Relaxed crystal structures

Li2BaI4 (P4/nbm), relaxed in r2SCAN+rVV10:
{"group": "P4/nbm", "origin": 1, "cell": {"a": 8.376, "c": 7.311}, "sites": [["Ba", "2a", 0, 0, 0], ["Li", "2c", 0, 0.5, 0], ["Li", "2d", 0, 0.5, 0.5], ["I", "8m", 0.1754, 0.6754, 0.2465]]}

LiBa2I5 (I4/mcm), relaxed in r2SCAN+rVV10:
{"group": "I4/mcm", "cell": {"a": 9.588, "c": 15.995}, "sites": [["Li", "4b", 0, 0.5, 0.25], ["Ba", "8h", 0.1583, 0.6583, 0], ["I", "4c", 0, 0, 0], ["I", "16l", 0.1458, 0.6458, 0.3654]]}

LiAsF6 (P42/m), relaxed in r2SCAN+rVV10:
{"group": "P4_2/m", "cell": {"a": 4.758, "c": 8.553}, "sites": [["Li", "2e", 0, 0, 0.25], ["As", "2c", 0, 0.5, 0], ["F", "8k", 0.1725, 0.3065, 0.1452], ["F", "4j", -0.2647, 0.2543, 0]]}

Li2BaI4 (Pnma), relaxed in r2SCAN+rVV10:
{"group": "Pnma", "cell": {"a": 13.485, "b": 4.526, "c": 15.484}, "sites": [["Ba", "4c", 0.758, 0.25, 0.665], ["Li", "4c", 0.4246, 0.25, 0.1068], ["Li", "4c", 0.4404, 0.25, 0.6121], ["I", "4c", 0.2109, 0.25, 0.1624], ["I", "4c", 0.1202, 0.25, 0.4692], ["I", "4c", 0.5241, 0.25, 0.7823], ["I", "4c", 0.41, 0.25, 0.429]]}

Li2BaI4 (Cccm), relaxed in r2SCAN+rVV10:
{"group": "Cccm", "cell": {"a": 7.354, "b": 11.797, "c": 11.877}, "sites": [["Ba", "4a", 0, 0, 0.25], ["Li", "8l", 0.0042, 0.2648, 0], ["I", "8k", 0.25, 0.25, 0.1755], ["I", "8l", 0.7636, 0.0761, 0]]}

Li2BaI4 (I422), relaxed in r2SCAN+rVV10:
{"group": "I422", "cell": {"a": 8.391, "c": 7.232}, "sites": [["Ba", "2a", 0, 0, 0], ["Li", "4c", 0, 0.5, 0], ["I", "8j", 0.1751, 0.6751, 0.25]]}
